Relaxed structures from a DFT study of a proton bound to O at the 180° domain wall on (100) in polar orthorhombic (Pca21) HfO2

They can include metastable forms and reference structures, such as a clean host or a free molecule. Learned potentials proposed many of the starting structures, and made any amorphous part.

The defect with the wall at one place (HHf64O128, charge +1), relaxed in r2SCAN+rVV10:
193
Lattice="5.0433 5.0175 0 -5.0433 5.0175 0 -0.0796 -0.0986 41.7542" pbc="T T T"
Hf -4.949 4.925 0.164
Hf 0.094 4.925 0.164
O -2.794 5.775 0.609
O 2.25 5.775 0.608
O -1.241 3.403 1.256
O -1.241 8.421 1.256
O 1.279 3.592 1.362
O 1.279 8.61 1.362
O -0.472 0.785 1.946
O -0.472 5.803 1.946
Hf -2.403 4.886 2.427
Hf 2.64 4.886 2.427
Hf 0.07 2.563 2.767
Hf 0.07 7.581 2.766
O -3.08 6.622 3.244
O 1.964 6.622 3.244
O -1.165 3.941 3.85
O 3.878 3.941 3.849
O -3.692 3.926 3.978
O 1.351 3.926 3.978
O -0.588 1.586 4.53
O -0.588 6.603 4.53
Hf -2.431 2.561 5.025
Hf -2.431 7.578 5.025
Hf 0.093 4.888 5.371
Hf 0.093 9.906 5.371
O -3.111 5.87 5.888
O 1.933 5.87 5.888
O -1.169 3.519 6.442
O -1.169 8.537 6.442
O 1.354 3.522 6.596
O 1.354 8.539 6.596
O -0.589 0.851 7.144
O -0.589 5.869 7.144
Hf -2.427 4.896 7.636
Hf 2.617 4.896 7.636
Hf 0.092 2.564 7.978
Hf 0.092 7.581 7.978
O -3.113 6.601 8.511
O 1.931 6.601 8.511
O -1.166 3.934 9.052
O 3.877 3.934 9.052
O -3.687 3.937 9.21
O 1.356 3.937 9.21
O -0.59 1.589 9.759
O -0.59 6.606 9.759
Hf -2.425 2.564 10.245
Hf -2.426 7.581 10.245
Hf -4.948 4.896 10.586
Hf 0.095 4.896 10.587
O -3.112 5.879 11.128
O 1.931 5.879 11.129
O -1.164 3.531 11.665
O -1.164 8.55 11.666
O 1.358 3.524 11.824
O 1.359 8.543 11.824
O -0.585 0.858 12.378
O -0.586 5.878 12.377
Hf -2.423 4.902 12.855
Hf 2.62 4.902 12.855
Hf 0.098 2.57 13.197
Hf 0.098 7.593 13.195
O -3.105 6.607 13.744
O 1.936 6.608 13.743
O -1.162 3.935 14.276
O 3.882 3.939 14.284
O -3.686 3.948 14.439
O 1.361 3.946 14.429
O -0.575 1.595 15.009
O -0.577 6.619 14.998
Hf -2.423 2.566 15.464
Hf -2.418 7.584 15.459
Hf -4.937 4.899 15.82
Hf 0.104 4.907 15.796
O -3.097 5.877 16.361
O 1.949 5.876 16.356
O -1.154 3.541 16.881
O -1.157 8.554 16.904
O 1.367 3.525 17.014
O 1.368 8.539 17.042
O -0.553 5.848 17.639
O -0.557 0.851 17.68
Hf -2.417 4.892 18.093
Hf 2.619 4.901 18.092
Hf 0.132 2.612 18.358
Hf 0.108 7.589 18.41
O -3.061 6.634 18.932
O 2.001 6.636 18.945
O -1.18 3.855 19.518
O 3.866 3.924 19.531
O -3.708 3.952 19.629
O 1.333 3.956 19.609
O -0.439 6.674 20.283
O -0.383 1.647 20.385
Hf -2.502 2.558 20.723
Hf -2.414 7.534 20.692
Hf 0.1 4.879 21.033
H 0.09 2.183 21.062
Hf 0.097 9.722 21.098
O -2.736 5.693 21.448
O 2.257 5.708 21.436
O 1.184 3.229 22.111
O -1.297 3.591 22.177
O 1.209 8.297 22.18
O -1.314 8.605 22.208
O 0.243 0.692 22.879
O 0.253 5.688 22.914
Hf -2.665 4.851 23.342
Hf 2.347 4.854 23.336
Hf -0.14 2.514 23.699
Hf -0.145 7.519 23.707
O -2.07 6.611 24.094
O 2.964 6.607 24.082
O -3.915 3.924 24.728
O 1.129 3.918 24.725
O -1.393 3.876 24.852
O 3.646 3.879 24.854
O 0.514 1.57 25.419
O 0.513 6.589 25.428
Hf 2.373 7.558 25.949
Hf 2.375 2.54 25.95
Hf -0.145 4.857 26.292
Hf -0.144 9.875 26.285
O -1.993 5.83 26.742
O 3.048 5.831 26.74
O 1.118 3.486 27.325
O 1.118 8.502 27.326
O -1.404 3.497 27.471
O -1.404 8.515 27.472
O 0.537 0.822 28.012
O 0.536 5.838 28.015
Hf -2.665 4.865 28.555
Hf 2.38 4.865 28.555
Hf -0.141 2.531 28.898
Hf -0.141 7.549 28.899
O -1.983 6.578 29.373
O 3.061 6.578 29.373
O -3.923 3.911 29.932
O 1.12 3.91 29.931
O -1.401 3.904 30.086
O 3.643 3.904 30.087
O 0.545 1.557 30.626
O 0.545 6.575 30.626
Hf -2.661 2.54 31.166
Hf 2.383 2.54 31.165
Hf -0.14 4.87 31.506
Hf 4.904 4.871 31.507
O -1.977 5.846 31.993
O 3.067 5.847 31.993
O 1.122 3.498 32.544
O 1.122 8.516 32.544
O -1.399 3.501 32.7
O -1.399 8.519 32.701
O 0.546 0.834 33.242
O 0.546 5.851 33.242
Hf -2.657 4.872 33.774
Hf 2.386 4.872 33.774
Hf -0.139 2.54 34.116
Hf -0.139 7.557 34.116
O -1.977 6.585 34.609
O 3.066 6.585 34.609
O -3.92 3.914 35.157
O 1.124 3.914 35.157
O -1.396 3.917 35.31
O 3.647 3.917 35.31
O 0.544 1.566 35.865
O 0.545 6.584 35.865
Hf -2.658 2.548 36.381
Hf 2.385 2.548 36.381
Hf -0.134 4.875 36.727
Hf 4.909 4.875 36.727
O -1.978 5.85 37.223
O 3.065 5.85 37.223
O 1.127 3.51 37.775
O 1.127 8.528 37.775
O -1.4 3.495 37.903
O -1.4 8.513 37.903
O 0.515 0.814 38.509
O 0.515 5.831 38.509
Hf -2.636 4.873 38.986
Hf 2.407 4.873 38.985
Hf -0.162 2.55 39.325
Hf -0.162 7.567 39.325
O -2.093 6.651 39.807
O 2.951 6.651 39.807
O -3.844 3.844 40.391
O 1.199 3.844 40.391
O -1.324 4.033 40.497
O 3.719 4.033 40.497
O 0.229 1.661 41.144
O 0.229 6.678 41.144
Hf -2.66 2.511 41.588
Hf 2.384 2.511 41.588

The defect with the wall at one place (HHf64O128, charge +1), relaxed in r2SCAN+rVV10:
193
Lattice="5.0433 5.0175 0 -5.0433 5.0175 0 -0.0796 -0.0986 41.7542" pbc="T T T"
Hf -4.945 4.926 0.163
Hf 0.098 4.926 0.163
O -2.793 5.776 0.608
O 2.251 5.776 0.607
O -1.24 3.404 1.255
O -1.24 8.422 1.255
O 1.28 3.593 1.361
O 1.28 8.61 1.361
O -0.472 0.786 1.944
O -0.472 5.804 1.944
Hf -2.402 4.887 2.426
Hf 2.641 4.887 2.426
Hf 0.071 2.564 2.766
Hf 0.071 7.582 2.766
O -3.082 6.622 3.245
O 1.962 6.623 3.244
O -1.166 3.941 3.849
O 3.877 3.941 3.849
O -3.693 3.926 3.978
O 1.35 3.926 3.979
O -0.59 1.586 4.529
O -0.59 6.604 4.529
Hf -2.433 2.561 5.025
Hf -2.433 7.579 5.025
Hf 0.091 4.889 5.372
Hf 0.091 9.906 5.372
O -3.115 5.872 5.889
O 1.929 5.872 5.888
O -1.173 3.521 6.442
O -1.173 8.539 6.442
O 1.35 3.523 6.597
O 1.35 8.54 6.597
O -0.594 0.853 7.144
O -0.594 5.87 7.144
Hf -2.432 4.898 7.637
Hf 2.612 4.898 7.637
Hf 0.087 2.566 7.978
Hf 0.086 7.583 7.979
O -3.119 6.602 8.512
O 1.925 6.602 8.512
O -1.173 3.936 9.052
O 3.87 3.936 9.053
O -3.694 3.938 9.212
O 1.349 3.939 9.211
O -0.598 1.59 9.759
O -0.598 6.608 9.76
Hf -2.433 2.566 10.247
Hf -2.433 7.583 10.247
Hf -4.956 4.898 10.587
Hf 0.087 4.898 10.589
O -3.122 5.882 11.13
O 1.922 5.882 11.131
O -1.173 3.534 11.665
O -1.174 8.553 11.668
O 1.349 3.527 11.826
O 1.35 8.546 11.827
O -0.596 0.861 12.378
O -0.596 5.881 12.377
Hf -2.433 4.905 12.857
Hf 2.61 4.906 12.858
Hf 0.087 2.572 13.198
Hf 0.086 7.596 13.197
O -3.117 6.609 13.745
O 1.922 6.61 13.747
O -1.173 3.938 14.276
O 3.87 3.943 14.288
O 1.35 3.947 14.433
O -3.698 3.95 14.444
O -0.59 1.596 15.006
O -0.595 6.622 14.993
Hf -2.435 2.569 15.468
Hf -2.432 7.586 15.46
Hf -4.953 4.901 15.823
Hf 0.09 4.913 15.795
O -3.12 5.885 16.363
O 1.935 5.881 16.361
O -1.167 3.545 16.877
O -1.174 8.555 16.913
O 1.355 3.533 17.024
O 1.352 8.541 17.056
O -0.577 5.862 17.616
O -0.588 0.863 17.666
Hf -2.43 4.901 18.092
Hf 2.604 4.904 18.095
Hf 0.114 2.615 18.357
Hf 0.076 7.593 18.42
O -3.096 6.617 18.952
O 1.95 6.611 18.974
O -1.191 3.881 19.506
O 3.857 3.959 19.549
O -3.723 3.939 19.65
O 1.327 3.924 19.642
O -0.559 6.629 20.238
O -0.496 1.621 20.314
Hf -2.533 2.584 20.722
Hf -2.44 7.553 20.715
H -0.163 2.181 21.038
Hf 0.087 4.897 21.06
Hf 0.081 9.765 21.127
O -3.088 5.799 21.547
O 1.97 5.813 21.538
O -1.196 3.489 22.092
O 1.305 3.446 22.212
O -1.208 8.5 22.166
O 1.307 8.468 22.238
O -0.491 0.795 22.868
O -0.479 5.772 22.9
Hf -2.441 4.887 23.349
Hf 2.578 4.878 23.347
Hf 0.113 2.563 23.709
Hf 0.09 7.553 23.715
O -2.785 6.721 24.058
O 2.213 6.714 24.057
O -1.288 3.773 24.79
O 3.753 3.796 24.8
O -3.811 4.109 24.784
O 1.231 4.111 24.793
O 0.255 1.692 25.536
O 0.22 6.714 25.551
Hf -2.677 2.553 25.961
Hf 2.381 2.553 25.969
Hf -0.127 4.866 26.302
Hf -0.121 9.89 26.293
O -2.08 5.784 26.687
O 2.968 5.793 26.684
O 1.144 3.463 27.356
O 1.142 8.482 27.354
O -1.381 3.511 27.459
O -1.38 8.532 27.463
O 0.516 0.795 28.04
O 0.517 5.811 28.039
Hf -2.658 4.859 28.555
Hf 2.387 4.86 28.554
Hf -0.129 2.533 28.896
Hf -0.129 7.551 28.897
O -1.987 6.588 29.35
O 3.057 6.588 29.351
O -3.911 3.913 29.941
O 1.133 3.914 29.94
O -1.389 3.903 30.08
O 3.655 3.903 30.081
O 0.548 1.563 30.629
O 0.548 6.58 30.629
Hf -2.652 2.541 31.161
Hf 2.391 2.541 31.161
Hf -0.128 4.869 31.504
Hf -0.128 9.887 31.504
O -1.971 5.844 31.984
O 3.072 5.844 31.984
O 1.133 3.496 32.545
O 1.133 8.513 32.545
O -1.389 3.501 32.696
O -1.389 8.519 32.696
O 0.554 0.832 33.241
O 0.553 5.849 33.241
Hf -2.648 4.872 33.77
Hf 2.395 4.872 33.77
Hf -0.129 2.54 34.113
Hf -0.129 7.557 34.113
O -1.969 6.585 34.605
O 3.074 6.585 34.605
O -3.91 3.915 35.156
O 1.133 3.915 35.156
O -1.387 3.917 35.307
O 3.656 3.917 35.307
O 0.552 1.567 35.863
O 0.552 6.585 35.863
Hf -2.651 2.549 36.377
Hf 2.392 2.549 36.377
Hf -0.127 4.876 36.724
Hf 4.916 4.876 36.724
O -1.971 5.851 37.221
O 3.072 5.851 37.221
O 1.134 3.511 37.773
O 1.134 8.529 37.773
O -1.394 3.496 37.901
O -1.394 8.514 37.901
O 0.521 0.815 38.507
O 0.521 5.832 38.507
Hf -2.631 4.874 38.983
Hf 2.413 4.874 38.983
Hf -0.158 2.551 39.322
Hf -0.158 7.568 39.323
O -2.088 6.652 39.806
O 2.955 6.652 39.806
O -3.84 3.845 40.389
O 1.203 3.845 40.389
O -1.32 4.034 40.495
O 3.724 4.034 40.495
O 0.231 1.662 41.143
O 0.232 6.68 41.143
Hf -2.658 2.512 41.586
Hf 2.386 2.512 41.586

The defect with the wall at one place (HHf64O128, charge +1), relaxed in r2SCAN+rVV10:
193
Lattice="5.0433 5.0175 0 -5.0433 5.0175 0 -0.0796 -0.0986 41.7542" pbc="T T T"
Hf -4.947 4.927 0.163
Hf 0.097 4.927 0.163
O -2.792 5.777 0.608
O 2.251 5.777 0.608
O -1.24 3.405 1.255
O -1.24 8.422 1.255
O 1.28 3.594 1.361
O 1.28 8.611 1.361
O -0.472 0.786 1.945
O -0.472 5.804 1.945
Hf -2.402 4.887 2.426
Hf 2.641 4.888 2.426
Hf 0.071 2.564 2.766
Hf 0.071 7.582 2.766
O -3.081 6.623 3.244
O 1.963 6.623 3.243
O -1.166 3.941 3.849
O 3.877 3.941 3.849
O -3.693 3.927 3.978
O 1.35 3.927 3.978
O -0.589 1.587 4.529
O -0.589 6.604 4.529
Hf -2.433 2.561 5.024
Hf -2.433 7.579 5.024
Hf 0.091 4.889 5.371
Hf 0.091 9.906 5.371
O -3.113 5.871 5.888
O 1.93 5.871 5.888
O -1.172 3.52 6.442
O -1.172 8.537 6.442
O 1.351 3.522 6.596
O 1.351 8.54 6.596
O -0.593 0.852 7.143
O -0.592 5.869 7.143
Hf -2.43 4.896 7.636
Hf 2.613 4.896 7.636
Hf 0.087 2.564 7.978
Hf 0.087 7.582 7.978
O -3.118 6.601 8.512
O 1.926 6.601 8.511
O -1.172 3.934 9.052
O 3.871 3.934 9.053
O -3.693 3.936 9.211
O 1.35 3.937 9.211
O -0.596 1.588 9.759
O -0.596 6.606 9.759
Hf -2.432 2.563 10.246
Hf -2.433 7.581 10.246
Hf -4.955 4.896 10.587
Hf 0.088 4.896 10.588
O -3.121 5.88 11.13
O 1.923 5.88 11.131
O -1.172 3.531 11.664
O -1.173 8.549 11.667
O 1.35 3.524 11.826
O 1.351 8.543 11.827
O -0.596 0.858 12.377
O -0.596 5.878 12.376
Hf -2.432 4.901 12.856
Hf 2.61 4.902 12.857
Hf 0.087 2.568 13.198
Hf 0.087 7.593 13.196
O -3.118 6.604 13.746
O 1.921 6.604 13.748
O -1.173 3.933 14.275
O 3.871 3.938 14.288
O -3.698 3.945 14.446
O 1.351 3.942 14.434
O -0.59 1.591 15.005
O -0.596 6.617 14.992
Hf -2.436 2.564 15.47
Hf -2.431 7.581 15.461
Hf -4.953 4.897 15.823
Hf 0.09 4.909 15.795
O -3.123 5.882 16.365
O 1.932 5.879 16.364
O -1.167 3.54 16.877
O -1.175 8.55 16.914
O 1.354 3.53 17.029
O 1.352 8.538 17.061
O -0.582 5.859 17.611
O -0.594 0.859 17.662
Hf -2.43 4.897 18.094
Hf 2.603 4.899 18.098
Hf 0.111 2.608 18.36
Hf 0.072 7.586 18.422
O -3.103 6.608 18.956
O 1.942 6.601 18.981
O -1.194 3.876 19.507
O 3.854 3.955 19.554
O -3.725 3.931 19.66
O 1.325 3.914 19.655
O -0.575 6.613 20.221
O -0.51 1.604 20.298
Hf -2.54 2.577 20.726
Hf -2.446 7.543 20.719
H -0.192 2.163 21.031
Hf 0.082 4.893 21.066
Hf 0.076 9.756 21.134
O -3.123 5.817 21.569
O 1.939 5.832 21.566
O -1.183 3.455 22.092
O 1.317 3.47 22.248
O -1.197 8.464 22.169
O 1.32 8.485 22.268
O -0.578 0.807 22.826
O -0.578 5.804 22.853
Hf 2.589 4.848 23.359
Hf -2.438 4.867 23.362
Hf 0.086 2.526 23.731
Hf 0.072 7.524 23.743
O -3.079 6.6 24.167
O 1.955 6.594 24.166
O -1.193 3.879 24.74
O -3.716 3.92 24.848
O 3.848 3.887 24.754
O 1.326 3.919 24.854
O -0.492 1.595 25.516
O -0.499 6.612 25.526
Hf -2.451 2.521 25.973
Hf -2.453 7.543 25.983
Hf -4.928 4.837 26.304
Hf 0.115 4.835 26.311
O -2.821 5.694 26.667
O 2.222 5.693 26.668
O 1.232 3.285 27.416
O -1.287 3.617 27.409
O 1.233 8.301 27.413
O -1.287 8.636 27.413
O 0.237 0.684 28.155
O 0.237 5.701 28.157
Hf -2.676 4.85 28.575
Hf 2.369 4.851 28.578
Hf -0.126 2.525 28.909
Hf -0.125 7.544 28.908
O -2.081 6.631 29.299
O 2.963 6.632 29.301
O -3.903 3.939 29.972
O 1.141 3.939 29.973
O -1.382 3.89 30.078
O 3.661 3.89 30.079
O 0.515 1.592 30.657
O 0.515 6.61 30.657
Hf -2.66 2.549 31.166
Hf 2.383 2.548 31.166
Hf -0.132 4.871 31.508
Hf -0.132 9.888 31.508
O -1.99 5.837 31.966
O 3.054 5.838 31.967
O 1.131 3.496 32.558
O 1.131 8.514 32.558
O -1.391 3.505 32.696
O -1.391 8.523 32.697
O 0.542 0.83 33.249
O 0.542 5.847 33.248
Hf -2.653 4.874 33.771
Hf 2.39 4.874 33.771
Hf -0.131 2.544 34.117
Hf -0.131 7.562 34.117
O -1.977 6.591 34.6
O 3.066 6.591 34.6
O -3.911 3.92 35.161
O 1.132 3.92 35.161
O -1.389 3.92 35.307
O 3.654 3.92 35.308
O 0.547 1.572 35.867
O 0.547 6.59 35.867
Hf -2.653 2.551 36.378
Hf 2.39 2.551 36.378
Hf -0.128 4.878 36.726
Hf 4.915 4.878 36.726
O -1.975 5.852 37.22
O 3.068 5.852 37.22
O 1.132 3.512 37.775
O 1.132 8.529 37.775
O -1.395 3.498 37.901
O -1.395 8.515 37.901
O 0.518 0.816 38.508
O 0.518 5.833 38.508
Hf -2.632 4.875 38.984
Hf 2.412 4.875 38.984
Hf -0.158 2.552 39.323
Hf -0.158 7.57 39.324
O -2.09 6.653 39.805
O 2.953 6.653 39.805
O -3.841 3.846 40.391
O 1.202 3.846 40.391
O -1.321 4.035 40.495
O 3.722 4.035 40.495
O 0.231 1.663 41.143
O 0.231 6.681 41.143
Hf -2.658 2.513 41.586
Hf 2.386 2.513 41.586
